Relaxed crystal structures

Bi2InS4Cl (C2/m), relaxed in r2SCAN+rVV10:
{"group": "C2/m", "cell": {"a": 19.837, "b": 3.961, "c": 11.486, "beta": 118.06}, "sites": [["In", "4i", 0.1619, 0, 0.4369], ["Bi", "4i", 0.2015, 0, 0.1054], ["Bi", "4i", 0.4493, 0, 0.2303], ["S", "4i", 0.0393, 0, 0.2253], ["S", "4i", 0.18, 0, 0.8615], ["S", "4i", 0.2843, 0, 0.6492], ["S", "4i", 0.4046, 0, 0.9792], ["Cl", "4i", 0.3951, 0, 0.4681]]}

InSb2Se4Br (P3m1), relaxed in r2SCAN+rVV10:
{"group": "P3m1", "cell": {"a": 3.994, "c": 16.056}, "sites": [["Se", "1a", 0, 0, 0], ["Sb", "1b", "1/3", "2/3", 0.0967], ["Se", "1c", "2/3", "1/3", 0.2148], ["Sb", "1a", 0, 0, 0.3328], ["Se", "1b", "1/3", "2/3", 0.4298], ["Se", "1c", "2/3", "1/3", 0.6151], ["In", "1a", 0, 0, 0.6962], ["Br", "1b", "1/3", "2/3", 0.8083]]}

In2SCl3 (R-3m), relaxed in r2SCAN+rVV10:
{"group": "R-3m", "cell": {"a": 7.68, "c": 18.383}, "sites": [["In", "3a", 0, 0, 0], ["In", "9e", 0.5, 0, 0], ["S", "6c", 0, 0, 0.2622], ["Cl", "18h", 0.1841, 0.8159, 0.0871]]}

CaInCl4 (C2/m), relaxed in r2SCAN+rVV10:
{"group": "C2/m", "cell": {"a": 14.11, "b": 8.523, "c": 7.302, "beta": 129.02}, "sites": [["In", "2a", 0, 0, 0], ["In", "2b", 0, 0.5, 0], ["Ca", "4e", 0.25, 0.25, 0], ["Cl", "4i", 0.264, 0, 0.2372], ["Cl", "4i", 0.2381, 0.5, 0.254], ["Cl", "8j", 0.9992, 0.2927, 0.2454]]}

Bi2InSe4I (P3m1), relaxed in r2SCAN+rVV10:
{"group": "P3m1", "cell": {"a": 4.1, "c": 16.424}, "sites": [["Se", "1a", 0, 0, 0], ["Bi", "1b", "1/3", "2/3", 0.0959], ["Se", "1c", "2/3", "1/3", 0.2145], ["Bi", "1a", 0, 0, 0.3338], ["Se", "1b", "1/3", "2/3", 0.4295], ["Se", "1c", "2/3", "1/3", 0.6058], ["In", "1a", 0, 0, 0.6828], ["I", "1b", "1/3", "2/3", 0.8055]]}

Bi2InSe4Cl (R3m), relaxed in r2SCAN+rVV10:
{"group": "R3m", "cell": {"a": 4.06, "c": 47.301}, "sites": [["Se", "3a", 0, 0, 0], ["In", "3a", 0, 0, 0.3608], ["Se", "3a", 0, 0, 0.7314], ["Bi", "3a", 0, 0, 0.1071], ["Se", "3a", 0, 0, 0.4737], ["Cl", "3a", 0, 0, 0.8672], ["Bi", "3a", 0, 0, 0.2378], ["Se", "3a", 0, 0, 0.6045]]}

InSb2Se4Br (R3m), relaxed in r2SCAN+rVV10:
{"group": "R3m", "cell": {"a": 4.007, "c": 47.687}, "sites": [["Se", "3a", 0, 0, 0], ["In", "3a", 0, 0, 0.3612], ["Se", "3a", 0, 0, 0.7317], ["Sb", "3a", 0, 0, 0.1052], ["Se", "3a", 0, 0, 0.4705], ["Br", "3a", 0, 0, 0.8655], ["Sb", "3a", 0, 0, 0.2393], ["Se", "3a", 0, 0, 0.6048]]}

InGe2Se2Br3 (R3m), relaxed in r2SCAN+rVV10:
{"group": "R3m", "cell": {"a": 3.973, "c": 47.54}, "sites": [["Se", "3a", 0, 0, 0], ["In", "3a", 0, 0, 0.3611], ["Se", "3a", 0, 0, 0.7335], ["Ge", "3a", 0, 0, 0.1003], ["Br", "3a", 0, 0, 0.4678], ["Br", "3a", 0, 0, 0.8661], ["Ge", "3a", 0, 0, 0.2336], ["Br", "3a", 0, 0, 0.601]]}

Bi2InSe4I (R3m), relaxed in r2SCAN+rVV10:
{"group": "R3m", "cell": {"a": 4.175, "c": 49.948}, "sites": [["Se", "3a", 0, 0, 0], ["In", "3a", 0, 0, 0.6894], ["Se", "3a", 0, 0, 0.7397], ["Bi", "3a", 0, 0, 0.4425], ["Se", "3a", 0, 0, 0.1401], ["I", "3a", 0, 0, 0.8691], ["Bi", "3a", 0, 0, 0.5787], ["Se", "3a", 0, 0, 0.2759]]}

Bi2InSe4I (R3m), relaxed in r2SCAN:
{"group": "R3m", "cell": {"a": 4.201, "c": 51.562}, "sites": [["Se", "3a", 0, 0, 0], ["In", "3a", 0, 0, 0.6886], ["Se", "3a", 0, 0, 0.7374], ["Bi", "3a", 0, 0, 0.4392], ["Se", "3a", 0, 0, 0.1357], ["I", "3a", 0, 0, 0.868], ["Bi", "3a", 0, 0, 0.5763], ["Se", "3a", 0, 0, 0.2723]]}
